Relaxed point defects in InGeF7 (P21)

Each is one defect in a periodic cell, named by the atoms that it adds and removes. Nearby atoms may have rearranged, and its site needn't be the most stable one. Unless it was free, the lattice is the bulk crystal's, which may come from another functional.

One interstitial In atom (F56Ge8In9, charge +1), loosely relaxed in r2SCAN:
73
Lattice="-3.7136 5.2556 -7.3823 -3.7136 -5.2556 -7.3823 -11.0177 0 0.6179" pbc="T T T"
F -11.246 -0.354 -12.677
Ge -9.696 -1.328 -12.557
F -8.64 0.133 -12.471
F -16.782 -0.364 -12.312
Ge -15.219 -1.315 -12.248
F -14.258 0.223 -12.174
F -6.747 1.367 -11.036
F -9.904 -1.303 -10.758
F -12.251 1.272 -10.782
F -15.372 -1.318 -10.448
F -8.367 0.242 -9.478
F -5.884 -0.242 -9.366
F -7.924 -2.398 -9.349
Ge -6.889 -3.841 -9.169
F -13.95 0.355 -9.2
Ge -6.886 1.245 -9.208
F -5.374 2.319 -9.156
F -7.967 2.741 -9.247
F -5.335 -2.914 -9.13
F -13.383 2.859 -9.105
F -13.374 -2.375 -9.032
F -11.475 -0.247 -9.02
Ge -12.419 1.314 -8.995
F -10.835 -3.001 -8.867
F -10.853 2.257 -8.913
In -9.663 -1.226 -8.536
In -9.738 4.015 -8.497
In -15.078 -1.209 -8.26
In -15.041 4.032 -8.271
F -4.031 -4.869 -7.553
F -4.07 0.406 -7.519
F -6.965 1.154 -7.457
F -6.985 -4.006 -7.422
F -9.605 -4.872 -7.218
F -12.527 -4.075 -7.221
F -9.527 0.393 -7.205
F -12.525 1.229 -7.234
F -8.909 -2.291 -6.955
F -6.086 -1.397 -6.992
F -8.875 3.032 -6.93
F -5.867 3.79 -6.931
F -11.36 -1.435 -6.706
F -14.377 -2.212 -6.611
F -14.296 3.081 -6.638
F -11.433 3.825 -6.638
In -3.229 -3.91 -5.967
In -3.259 1.459 -5.966
In -8.818 -3.916 -5.601
In -8.779 1.435 -5.598
F -4.762 -2.546 -5.156
Ge -6.151 -1.326 -5.241
F -7.647 -0.325 -5.2
F -5.029 0.121 -5.152
F -7.132 -2.829 -5.066
F -12.944 -0.258 -5.107
F -6.957 2.385 -5.123
Ge -11.413 -1.296 -4.952
F -12.443 -2.823 -4.863
F -4.5 2.865 -4.945
F -10.452 0.217 -4.796
F -12.464 2.388 -4.799
F -9.994 2.962 -4.659
F -9.973 -2.324 -4.643
In -3.242 -1.243 -3.72
F -2.997 1.332 -3.613
F -6.114 -1.311 -3.405
F -8.511 1.395 -3.389
F -11.665 -1.255 -3.12
F -4.614 0.269 -2.012
F -2.144 -0.144 -1.833
F -10.207 0.358 -1.849
F -7.772 -0.238 -1.69
Ge -8.695 1.347 -1.601

One interstitial In atom (F56Ge8In9, charge +2, atomic moments summing to 0.9 μB), loosely relaxed in r2SCAN:
73
Lattice="-3.7136 5.2556 -7.3823 -3.7136 -5.2556 -7.3823 -11.0177 0 0.6179" pbc="T T T"
F -11.278 -0.383 -12.673
Ge -9.719 -1.327 -12.548
F -16.84 -0.338 -12.452
F -8.745 0.209 -12.428
F -14.301 0.233 -12.305
F -6.599 1.314 -11.038
F -9.915 -1.33 -10.758
F -12.389 1.219 -10.762
F -15.448 -1.076 -10.551
In -15.129 1.411 -10.475
F -8.403 0.292 -9.528
F -7.915 -2.418 -9.367
F -7.878 2.827 -9.383
F -5.387 -2.985 -9.26
F -5.919 -0.214 -9.281
Ge -6.963 1.303 -9.203
F -13.6 -2.527 -9.051
F -11.402 -0.272 -9.054
F -13.841 0.135 -9.052
F -5.327 2.277 -9.149
F -13.538 2.637 -9.086
F -10.855 2.277 -8.991
F -10.96 -2.964 -8.862
Ge -12.324 1.258 -8.922
In -9.631 -1.288 -8.575
In -9.674 4.033 -8.576
In -15.218 -1.345 -8.073
In -15.224 4.127 -8.079
F -4.202 -4.689 -7.526
F -7.006 -4.058 -7.525
F -4.042 0.396 -7.503
F -6.988 1.204 -7.457
F -9.569 -4.911 -7.211
F -12.6 -4.109 -7.224
F -9.516 0.328 -7.21
F -12.409 1.207 -7.177
F -8.917 2.962 -6.998
F -8.873 -2.249 -6.94
F -5.854 -1.509 -6.92
F -5.853 3.84 -6.941
F -11.453 -1.404 -6.691
F -11.483 3.775 -6.723
F -14.328 3.015 -6.635
F -14.289 -2.199 -6.497
In -3.389 -3.858 -5.862
In -3.336 1.4 -5.87
In -8.671 -3.883 -5.705
In -8.786 1.395 -5.605
F -7.568 -0.372 -5.301
Ge -6.013 -1.305 -5.153
F -6.97 -2.869 -5.061
F -5.033 0.208 -5.101
F -6.968 2.384 -5.148
Ge -11.527 -1.239 -4.955
F -4.488 2.961 -4.951
Ge -11.582 3.896 -4.977
F -12.495 -2.876 -4.88
F -4.521 -2.329 -4.873
F -13.075 -0.324 -4.943
F -10.497 0.2 -4.765
F -12.534 2.388 -4.758
F -10.093 -2.401 -4.698
F -10.067 2.959 -4.692
F -3.07 1.296 -3.708
F -6.206 -1.27 -3.364
F -8.594 1.34 -3.396
F -11.714 -1.437 -3.123
F -4.734 0.311 -2.106
F -2.266 -0.25 -1.994
Ge -3.236 1.305 -1.915
F -10.236 0.175 -1.805
F -7.768 -0.235 -1.67
Ge -8.774 1.286 -1.595

F in place of one Ge atom (F57Ge7In8, charge +1, atomic moments summing to 3.8 μB), loosely relaxed in r2SCAN:
72
Lattice="-3.7136 5.2556 -7.3823 -3.7136 -5.2556 -7.3823 -11.0177 0 0.6179" pbc="T T T"
F -11.254 -0.378 -12.672
Ge -9.673 -1.292 -12.533
F -8.71 0.21 -12.43
Ge -15.195 -1.322 -12.258
F -16.732 -0.328 -12.343
F -14.145 0.184 -12.234
F -6.738 1.299 -11.064
F -9.947 -1.268 -10.745
F -12.233 1.332 -10.69
F -15.349 -1.259 -10.454
F -8.395 0.311 -9.465
F -7.923 2.835 -9.412
F -7.943 -2.475 -9.339
F -5.935 -0.189 -9.304
Ge -6.905 1.352 -9.281
F -5.354 2.349 -9.208
F -5.393 -2.959 -9.129
F -13.549 -2.524 -9.066
F -13.906 0.264 -9.128
F -11.465 -0.21 -8.997
F -13.532 2.787 -8.96
F -10.995 -2.952 -8.937
Ge -12.471 1.321 -8.841
F -10.927 2.283 -8.805
In -9.616 -1.241 -8.637
In -9.686 4.02 -8.645
In -15.178 -1.222 -8.198
In -15.171 4.025 -7.98
F -7.061 -4.116 -7.504
F -4.063 0.431 -7.488
F -7.02 1.256 -7.506
F -4.059 -4.799 -7.401
F -9.636 -4.866 -7.348
F -12.547 -4.079 -7.202
F -9.614 0.315 -7.19
F -12.513 1.151 -7.094
F -5.907 -1.426 -6.969
F -8.832 3.082 -7.034
F -9.087 -2.271 -6.942
F -5.835 3.802 -6.926
F -11.644 -1.49 -6.741
F -14.342 -2.231 -6.628
F -11.432 3.807 -6.643
F -14.288 3.008 -6.489
In -8.735 -3.958 -5.766
In -3.195 -3.789 -5.843
In -3.287 1.372 -5.809
In -8.681 1.457 -5.758
F -10.999 -1.159 -5.517
F -7.566 -0.337 -5.327
F -6.998 -2.875 -5.19
Ge -6.027 -1.321 -5.205
F -5.052 0.201 -5.059
F -6.941 2.414 -5.095
F -4.542 -2.335 -4.957
F -13.287 -0.433 -5.031
F -4.499 2.929 -4.878
F -12.445 2.387 -4.762
F -12.35 -2.988 -4.654
F -9.95 2.948 -4.73
F -10.181 0.374 -4.565
F -9.56 -2.577 -4.317
F -2.963 1.325 -3.665
F -12.83 -1.516 -3.544
F -6.27 -1.338 -3.405
F -8.634 1.277 -3.398
F -4.632 0.23 -2.164
F -2.131 -0.222 -1.955
Ge -3.185 1.289 -1.888
F -10.295 0.166 -1.772
F -7.818 -0.262 -1.677
Ge -8.801 1.261 -1.582

F in place of one Ge atom (F57Ge7In8, charge +3, atomic moments summing to 1.9 μB), loosely relaxed in r2SCAN:
72
Lattice="-3.7136 5.2556 -7.3823 -3.7136 -5.2556 -7.3823 -11.0177 0 0.6179" pbc="T T T"
F -11.22 -0.375 -12.574
Ge -9.666 -1.36 -12.474
F -8.661 0.112 -12.367
F -14.082 0.232 -12.36
Ge -15.134 -1.316 -12.277
F -16.711 -0.37 -12.263
F -6.754 1.318 -11.054
F -12.409 1.656 -10.939
F -9.952 -1.378 -10.689
F -15.223 -1.2 -10.465
F -7.918 2.885 -9.472
F -7.916 -2.484 -9.358
F -8.451 0.364 -9.437
F -6.005 -0.17 -9.325
Ge -6.942 1.388 -9.281
F -5.388 -2.968 -9.212
F -5.371 2.371 -9.211
F -11.469 -0.064 -9.103
F -13.836 0.294 -9.093
F -13.686 -2.564 -8.811
F -11.014 2.302 -8.831
F -13.509 2.745 -8.824
In -9.694 4.027 -8.804
F -11.126 -2.872 -8.735
In -9.635 -1.242 -8.614
Ge -12.483 1.321 -8.546
In -15.272 -1.174 -8.241
In -15.261 4.08 -7.87
F -7.045 -4.21 -7.6
F -9.729 -4.848 -7.541
F -4.045 0.479 -7.544
F -7.04 1.304 -7.508
F -4.163 -4.619 -7.403
F -9.723 0.323 -7.197
F -12.623 -4.157 -7.066
F -5.79 -1.483 -7.083
F -8.882 3.145 -7.134
F -9.045 -2.275 -6.93
F -5.841 3.822 -6.888
F -12.476 1.031 -6.837
F -11.5 -1.608 -6.621
F -11.476 3.8 -6.65
F -14.055 -2.005 -6.526
F -14.264 3.067 -6.45
In -8.622 -4.095 -6.055
In -8.68 1.497 -5.878
In -3.189 -3.912 -5.771
In -3.241 1.375 -5.845
F -7.525 -0.342 -5.477
F -10.965 -1.111 -5.407
F -7.033 -2.886 -5.32
Ge -6.025 -1.342 -5.31
F -4.563 -2.413 -5.069
F -13.524 -0.731 -5.116
F -5.018 0.141 -5.133
F -6.972 2.389 -5.097
F -4.52 2.831 -4.864
F -9.876 3.001 -4.789
F -12.39 2.387 -4.718
F -12.283 -3.097 -4.602
F -9.856 0.461 -4.375
F -9.544 -2.579 -4.094
F -2.894 1.249 -3.765
F -12.883 -1.624 -3.568
F -6.319 -1.401 -3.512
F -8.644 1.504 -3.242
F -4.641 0.259 -2.298
F -2.144 -0.244 -2.024
Ge -3.181 1.28 -1.995
F -7.869 -0.251 -1.712
F -10.32 0.14 -1.687
Ge -8.856 1.238 -1.447

F in place of one Ge atom (F57Ge7In8, charge -1, atomic moments summing to 1.9 μB), loosely relaxed in r2SCAN:
72
Lattice="-3.7136 5.2556 -7.3823 -3.7136 -5.2556 -7.3823 -11.0177 0 0.6179" pbc="T T T"
F -11.301 -0.341 -12.668
Ge -9.744 -1.298 -12.617
F -8.739 0.209 -12.521
Ge -15.259 -1.32 -12.259
F -16.852 -0.436 -12.346
F -14.271 0.2 -12.145
F -6.785 1.327 -11.075
F -9.912 -1.296 -10.799
F -12.113 1.182 -10.708
F -15.443 -1.3 -10.448
F -8.454 0.367 -9.52
F -7.873 -2.381 -9.357
F -5.992 -0.253 -9.356
F -7.883 2.871 -9.36
Ge -6.909 1.333 -9.287
F -5.335 -2.986 -9.192
F -13.89 0.29 -9.178
F -5.359 2.25 -9.163
F -13.406 -2.404 -9.073
F -13.303 2.816 -9.062
F -11.443 -0.31 -8.878
Ge -12.378 1.275 -8.926
F -10.843 -2.927 -8.801
F -10.809 2.22 -8.829
In -9.542 -1.237 -8.619
In -9.616 4.008 -8.58
In -15.09 4.016 -8.395
In -15.165 -1.231 -8.279
F -4.128 0.362 -7.568
F -3.969 -4.972 -7.545
F -7.008 -4.011 -7.527
F -7.032 1.175 -7.532
F -9.506 -4.971 -7.168
F -12.491 -4.063 -7.241
F -9.525 0.256 -7.171
F -12.526 1.181 -7.168
F -9.042 -2.321 -6.952
F -5.975 -1.426 -6.962
F -8.919 2.927 -6.981
F -5.983 3.857 -6.987
F -14.436 -2.315 -6.711
F -14.458 2.944 -6.735
F -11.449 3.826 -6.64
F -11.579 -1.321 -6.43
In -3.303 1.383 -5.951
In -3.271 -3.863 -5.935
In -8.856 -3.874 -5.561
In -8.813 1.378 -5.584
Ge -6.041 -1.324 -5.198
F -7.597 -0.369 -5.246
F -6.994 2.407 -5.182
F -7.011 -2.874 -5.15
F -5.102 0.217 -5.098
F -4.556 -2.353 -5.011
F -4.535 2.937 -5.028
F -11.539 -1.301 -4.899
F -13.556 -0.435 -4.873
F -12.414 -3.237 -4.801
F -12.503 2.388 -4.822
F -10.476 0.568 -4.668
F -9.994 3.022 -4.644
F -9.741 -2.387 -4.409
F -3.055 1.405 -3.682
F -6.186 -1.354 -3.382
F -8.379 1.444 -3.371
F -11.785 -1.406 -3.012
F -4.715 0.338 -2.112
F -2.239 -0.221 -1.938
F -10.136 0.322 -1.886
Ge -3.185 1.317 -1.902
F -7.676 -0.201 -1.667
Ge -8.669 1.348 -1.606

F in place of one Ge atom (F57Ge7In8, charge -3), loosely relaxed in r2SCAN:
72
Lattice="-3.7136 5.2556 -7.3823 -3.7136 -5.2556 -7.3823 -11.0177 0 0.6179" pbc="T T T"
F -11.305 -0.273 -12.698
Ge -9.774 -1.266 -12.571
F -8.723 0.204 -12.47
F -16.849 -0.473 -12.32
Ge -15.258 -1.323 -12.238
F -14.281 0.182 -12.109
F -6.814 1.306 -11.007
F -9.983 -1.254 -10.773
F -12.082 1.122 -10.689
F -15.435 -1.326 -10.416
F -8.447 0.223 -9.491
F -7.983 -2.427 -9.39
F -6.013 -0.294 -9.32
F -8.008 2.776 -9.303
F -5.39 -2.946 -9.184
F -13.917 0.322 -9.18
Ge -6.977 1.27 -9.226
F -13.321 -2.368 -9.096
F -10.772 -3.088 -9.038
F -5.476 2.213 -9.024
F -13.26 2.84 -9
F -11.477 -0.298 -8.91
Ge -12.38 1.298 -8.939
F -10.789 2.236 -8.841
In -9.694 -1.296 -8.497
In -9.669 4.037 -8.508
In -15.15 -1.211 -8.273
In -15.144 4 -8.285
F -4.168 0.379 -7.585
F -7.008 -4.004 -7.502
F -7.093 1.123 -7.459
F -3.942 -4.989 -7.439
F -12.43 -4.087 -7.272
F -9.51 0.413 -7.289
F -12.5 1.179 -7.184
F -9.535 -4.875 -7.135
F -8.722 -2.231 -6.98
F -11.293 -1.883 -6.941
F -5.952 -1.418 -6.931
F -8.906 2.998 -6.916
F -5.984 3.857 -6.944
F -14.471 -2.368 -6.784
F -14.464 2.913 -6.655
F -11.417 3.827 -6.631
In -3.177 -3.799 -5.885
In -3.307 1.322 -5.905
F -11.04 -0.748 -5.827
In -8.857 1.352 -5.582
In -8.924 -3.753 -5.493
Ge -6.041 -1.326 -5.167
F -7.604 -0.374 -5.244
F -6.936 -2.901 -5.115
F -5.165 0.25 -5.071
F -7.073 2.455 -5.133
F -4.524 -2.304 -4.981
F -4.601 2.911 -4.986
F -13.506 -0.397 -4.943
F -12.437 -3.115 -4.833
F -10.559 0.528 -4.751
F -12.493 2.392 -4.81
F -9.997 3.015 -4.618
F -9.61 -2.277 -4.428
F -3.081 1.398 -3.65
F -6.194 -1.331 -3.352
F -8.49 1.311 -3.418
F -11.731 -1.473 -2.796
F -4.75 0.308 -2.069
F -2.305 -0.202 -1.873
Ge -3.231 1.333 -1.874
F -10.219 0.407 -1.816
F -7.749 -0.276 -1.677
Ge -8.691 1.317 -1.633

F in place of one Ge atom (F57Ge7In8, charge +2, atomic moments summing to 2.8 μB), loosely relaxed in r2SCAN:
72
Lattice="-3.7136 5.2556 -7.3823 -3.7136 -5.2556 -7.3823 -11.0177 0 0.6179" pbc="T T T"
F -11.246 -0.358 -12.594
Ge -9.655 -1.309 -12.537
F -14.053 0.161 -12.356
F -8.686 0.174 -12.412
Ge -15.17 -1.321 -12.286
F -16.702 -0.332 -12.32
F -6.792 1.299 -11.053
F -12.429 1.604 -10.916
F -9.938 -1.347 -10.739
F -15.256 -1.205 -10.475
F -8.488 0.344 -9.469
F -7.926 -2.452 -9.374
F -7.944 2.846 -9.434
F -6.032 -0.242 -9.325
Ge -6.96 1.333 -9.284
F -5.392 -2.991 -9.19
F -11.505 -0.078 -9.149
F -13.878 0.349 -9.092
F -5.42 2.259 -9.077
F -13.609 -2.483 -8.918
F -13.402 2.803 -8.865
F -11.054 -2.868 -8.829
F -10.962 2.259 -8.83
In -9.695 4.011 -8.776
In -9.646 -1.233 -8.642
Ge -12.477 1.325 -8.573
In -15.252 -1.21 -8.212
In -15.243 4.042 -8.111
F -7.104 -4.131 -7.586
F -9.736 -4.859 -7.522
F -4.101 0.448 -7.55
F -7.134 1.199 -7.505
F -4.027 -4.745 -7.411
F -9.746 0.319 -7.199
F -12.557 -4.056 -7.135
F -5.854 -1.503 -7.052
F -8.893 3.135 -7.091
F -9.092 -2.263 -6.935
F -12.482 1.04 -6.867
F -5.871 3.855 -6.93
F -11.49 3.775 -6.666
F -11.552 -1.565 -6.609
F -14.37 3.011 -6.58
F -14.173 -1.972 -6.46
In -8.649 -4.07 -6.04
In -3.3 1.381 -5.879
In -8.673 1.472 -5.851
In -3.086 -3.788 -5.823
F -10.979 -1.17 -5.385
F -7.554 -0.357 -5.43
F -7.079 -2.878 -5.271
Ge -6.037 -1.353 -5.284
F -5.06 0.154 -5.128
F -6.957 2.417 -5.138
F -4.604 -2.421 -5.012
F -13.538 -0.691 -4.987
F -4.5 2.885 -4.904
F -9.971 2.899 -4.783
F -12.486 2.416 -4.744
F -12.271 -3.024 -4.446
F -9.908 0.347 -4.409
F -9.62 -2.674 -4.082
F -2.944 1.263 -3.764
F -6.336 -1.385 -3.482
F -8.613 1.444 -3.326
F -11.762 -1.548 -3.053
F -4.695 0.291 -2.279
F -2.248 -0.238 -1.956
Ge -3.215 1.295 -1.993
F -10.299 0.24 -1.757
F -7.851 -0.227 -1.71
Ge -8.825 1.293 -1.52

F in place of one Ge atom (F57Ge7In8, charge -4, atomic moments summing to 0.9 μB), loosely relaxed in r2SCAN:
72
Lattice="-3.7136 5.2556 -7.3823 -3.7136 -5.2556 -7.3823 -11.0177 0 0.6179" pbc="T T T"
F -11.289 -0.174 -12.685
Ge -9.819 -1.22 -12.557
F -8.696 0.227 -12.517
F -16.85 -0.451 -12.406
Ge -15.233 -1.258 -12.253
F -14.298 0.275 -12.171
F -6.814 1.229 -10.971
F -9.981 -1.175 -10.794
F -12.155 1.077 -10.678
F -15.472 -1.206 -10.442
F -8.443 0.097 -9.439
F -8.165 -2.509 -9.314
F -6.031 -0.341 -9.262
F -8.064 2.695 -9.302
F -11.032 -2.882 -9.222
F -5.433 -2.893 -9.188
F -13.542 -2.43 -9.154
Ge -7.043 1.189 -9.191
F -13.958 0.33 -9.141
F -13.291 2.838 -8.981
Ge -12.405 1.293 -8.938
F -5.557 2.172 -8.95
F -10.834 2.252 -8.881
F -11.547 -0.345 -8.84
In -9.665 4.008 -8.488
In -15.222 3.974 -8.28
In -15.187 -1.194 -8.243
In -9.832 -1.369 -8.137
F -4.149 0.414 -7.554
F -4.023 -4.949 -7.502
F -6.965 -3.97 -7.5
F -9.566 0.564 -7.401
F -7.119 1.066 -7.41
F -12.631 -4.08 -7.334
F -12.518 1.219 -7.176
F -9.281 -5.018 -7.104
F -10.498 -2.993 -6.907
F -8.311 -1.894 -6.884
F -5.818 -1.408 -6.869
F -8.874 2.983 -6.914
F -6.028 3.882 -6.942
F -14.445 -2.301 -6.735
F -11.383 3.865 -6.656
F -14.466 2.96 -6.646
F -11.027 -1.032 -6.212
In -3.236 -3.826 -5.897
In -3.287 1.377 -5.893
In -8.952 -3.574 -5.572
In -8.846 1.33 -5.629
F -7.48 -0.281 -5.157
F -6.867 -2.894 -5.063
Ge -5.986 -1.321 -5.112
F -7.12 2.493 -5.098
F -5.066 0.235 -4.996
F -10.633 0.593 -5.045
F -4.642 2.931 -5.026
F -12.503 -3.102 -4.863
F -4.462 -2.296 -4.902
F -13.427 -0.31 -4.882
F -12.474 2.457 -4.808
F -9.982 3.096 -4.613
F -9.378 -2.106 -4.343
F -3.108 1.53 -3.64
F -8.649 1.231 -3.467
F -6.169 -1.34 -3.299
F -11.804 -1.636 -2.78
F -4.724 0.262 -2.092
F -2.299 -0.139 -1.944
F -10.252 0.283 -1.876
Ge -3.278 1.371 -1.869
F -7.68 -0.155 -1.652
Ge -8.796 1.315 -1.688

F in place of one In atom (F57Ge8In7, charge -2), loosely relaxed in r2SCAN:
72
Lattice="-3.7136 5.2556 -7.3823 -3.7136 -5.2556 -7.3823 -11.0177 0 0.6179" pbc="T T T"
F -7.836 0.064 -14.639
F -11.445 -0.456 -12.624
Ge -9.782 -1.297 -12.527
Ge -15.266 -1.313 -12.266
F -16.725 -0.395 -12.337
F -8.997 0.232 -12.342
F -14.15 0.136 -12.144
F -6.797 1.355 -11.047
F -12.198 1.315 -10.758
F -9.996 -1.427 -10.711
F -15.354 -1.383 -10.42
F -8.464 0.259 -9.471
F -7.891 -2.428 -9.344
F -5.962 -0.259 -9.347
Ge -6.956 1.316 -9.34
F -7.974 2.852 -9.327
F -5.35 -2.985 -9.171
F -13.918 0.317 -9.201
F -5.366 2.284 -9.178
F -13.38 2.828 -9.065
F -10.778 -3.032 -8.958
F -13.366 -2.436 -9.023
F -11.468 -0.261 -9.022
Ge -12.406 1.303 -8.967
F -10.835 2.237 -8.89
In -9.657 -1.256 -8.542
In -9.651 3.993 -8.543
In -15.183 -1.2 -8.268
In -15.148 3.966 -8.263
F -7.009 1.188 -7.579
F -6.992 -4.076 -7.49
F -4.03 0.403 -7.516
F -3.665 -3.608 -7.251
F -9.506 -4.924 -7.207
F -12.253 -4.007 -7.175
F -9.534 0.34 -7.183
F -12.481 1.185 -7.217
F -8.886 -2.32 -6.973
F -5.887 -1.412 -6.955
F -8.904 2.927 -6.939
F -6.011 3.777 -6.914
F -11.374 -1.404 -6.651
F -14.404 2.91 -6.673
F -11.353 3.758 -6.651
F -14.197 -1.969 -6.631
In -3.326 1.388 -5.848
In -8.787 -3.887 -5.574
In -8.824 1.359 -5.544
F -7.555 -0.351 -5.319
Ge -5.961 -1.304 -5.173
F -7.003 -2.824 -5.129
F -5.098 0.335 -5.114
F -7.019 2.364 -5.111
F -4.542 2.951 -4.959
F -4.467 -2.127 -4.894
Ge -11.544 -1.378 -4.873
F -13.027 -0.277 -4.944
F -12.475 -2.824 -4.768
F -10.503 0.145 -4.784
F -12.493 2.345 -4.829
F -9.969 -2.336 -4.657
F -10.061 2.873 -4.639
F -3.013 1.331 -3.663
F -6.276 -1.219 -3.364
F -8.578 1.249 -3.332
F -11.607 -1.233 -3.033
F -4.681 0.292 -2.101
F -2.21 -0.225 -1.927
Ge -3.198 1.311 -1.864
F -7.759 -0.291 -1.623
F -10.205 0.331 -1.593
Ge -8.657 1.31 -1.518

F in place of one In atom (F57Ge8In7, charge -1, atomic moments summing to 0.9 μB), loosely relaxed in r2SCAN:
72
Lattice="-3.7136 5.2556 -7.3823 -3.7136 -5.2556 -7.3823 -11.0177 0 0.6179" pbc="T T T"
F -7.723 0.002 -14.561
F -11.41 -0.439 -12.633
Ge -9.781 -1.319 -12.533
F -8.935 0.2 -12.374
Ge -15.26 -1.304 -12.269
F -16.729 -0.359 -12.298
F -14.161 0.154 -12.149
F -6.857 1.426 -11.072
F -12.197 1.322 -10.763
F -9.971 -1.391 -10.716
F -15.355 -1.372 -10.432
F -8.448 0.275 -9.476
F -5.954 -0.217 -9.409
F -7.895 -2.439 -9.347
Ge -6.958 1.326 -9.311
F -7.946 2.859 -9.317
F -5.342 -2.955 -9.153
F -13.909 0.327 -9.2
F -5.366 2.266 -9.208
F -13.372 2.835 -9.071
F -10.812 -3.012 -8.965
F -13.397 -2.43 -8.973
F -11.453 -0.258 -9.026
Ge -12.388 1.306 -8.971
F -10.825 2.25 -8.894
In -9.646 -1.263 -8.546
In -9.651 4.01 -8.538
In -15.177 -1.184 -8.297
In -15.125 3.94 -8.282
F -6.993 1.18 -7.553
F -6.973 -4.064 -7.48
F -4.007 0.367 -7.505
F -9.517 -4.904 -7.213
F -12.28 -4.032 -7.181
F -3.69 -3.631 -7.192
F -9.536 0.326 -7.182
F -12.469 1.197 -7.22
F -8.883 -2.31 -6.96
F -5.915 -1.388 -6.952
F -8.912 2.928 -6.948
F -5.989 3.766 -6.918
F -11.401 -1.429 -6.661
F -14.42 2.891 -6.676
F -11.397 3.806 -6.659
F -14.292 -2.018 -6.586
In -3.321 1.385 -5.835
In -8.785 -3.888 -5.573
In -8.835 1.362 -5.554
F -7.565 -0.347 -5.271
Ge -5.988 -1.305 -5.173
F -6.991 -2.836 -5.127
F -5.075 0.292 -5.094
F -7.033 2.365 -5.093
F -4.464 -2.163 -4.953
F -13.039 -0.291 -4.954
Ge -11.547 -1.368 -4.885
F -4.552 2.915 -4.948
F -12.517 -2.826 -4.811
F -10.517 0.144 -4.78
F -12.502 2.37 -4.838
F -10.005 -2.35 -4.661
F -10.065 2.889 -4.665
F -2.984 1.322 -3.651
F -6.224 -1.264 -3.362
F -8.629 1.285 -3.338
F -11.652 -1.283 -3.051
F -4.641 0.268 -2.089
F -2.147 -0.2 -1.89
Ge -3.175 1.315 -1.853
F -7.752 -0.268 -1.664
F -10.226 0.329 -1.599
Ge -8.675 1.312 -1.532

F in place of one In atom (F57Ge8In7, charge -3, atomic moments summing to 1 μB), loosely relaxed in r2SCAN:
72
Lattice="-3.7136 5.2556 -7.3823 -3.7136 -5.2556 -7.3823 -11.0177 0 0.6179" pbc="T T T"
F -11.412 -0.449 -12.607
Ge -9.756 -1.312 -12.537
F -8.922 0.19 -12.375
F -16.697 -0.358 -12.276
Ge -15.276 -1.335 -12.199
F -14.117 0.094 -12.107
F -6.816 1.354 -11.019
F -10 -1.394 -10.712
F -12.185 1.287 -10.706
F -15.314 -1.376 -10.369
F -8.002 -2.494 -9.369
F -5.949 -0.272 -9.352
F -8.44 0.206 -9.437
F -5.487 -2.975 -9.344
Ge -6.937 1.288 -9.308
F -8.017 2.792 -9.295
F -5.416 2.335 -9.163
F -13.297 -2.448 -9.121
F -13.959 0.347 -9.139
F -13.36 2.838 -9.004
F -10.755 -3.056 -8.931
F -11.486 -0.269 -8.939
Ge -12.444 1.285 -8.911
F -10.853 2.202 -8.822
In -9.663 -1.279 -8.508
In -9.665 3.952 -8.51
In -15.178 4.029 -8.21
In -15.223 -1.288 -8.14
F -7.012 -4.122 -7.558
F -4.242 -5.007 -7.496
F -4.317 0.575 -7.543
F -7.023 1.164 -7.545
F -9.52 -4.95 -7.174
F -12.291 -4.055 -7.199
F -9.521 0.342 -7.166
F -12.519 1.208 -7.14
F -5.907 -1.446 -6.968
F -14.703 -3.028 -6.932
F -8.836 -2.344 -6.948
F -8.908 2.919 -6.895
F -6.046 3.775 -6.923
F -13.665 -1.203 -6.826
F -11.225 -1.435 -6.595
F -14.378 2.972 -6.636
F -11.371 3.745 -6.593
In -3.305 1.327 -5.942
In -8.784 -3.919 -5.547
In -8.798 1.332 -5.522
F -7.552 -0.412 -5.305
Ge -5.952 -1.361 -5.178
F -6.976 -2.897 -5.147
F -5.107 0.266 -5.111
F -7.014 2.362 -5.101
F -4.441 -2.173 -4.962
F -4.564 2.895 -4.997
F -12.526 -2.799 -4.831
Ge -11.518 -1.404 -4.83
F -12.547 2.364 -4.753
F -12.906 -0.199 -4.739
F -10.417 0.077 -4.717
F -9.972 -2.418 -4.614
F -10.09 2.805 -4.617
F -3.185 1.281 -3.732
F -6.263 -1.335 -3.37
F -8.469 1.219 -3.362
F -11.564 -1.377 -2.991
F -2.292 -0.272 -2.069
F -4.763 0.236 -2.099
Ge -3.26 1.261 -1.932
F -10.169 0.307 -1.729
F -7.729 -0.31 -1.629
Ge -8.657 1.294 -1.543
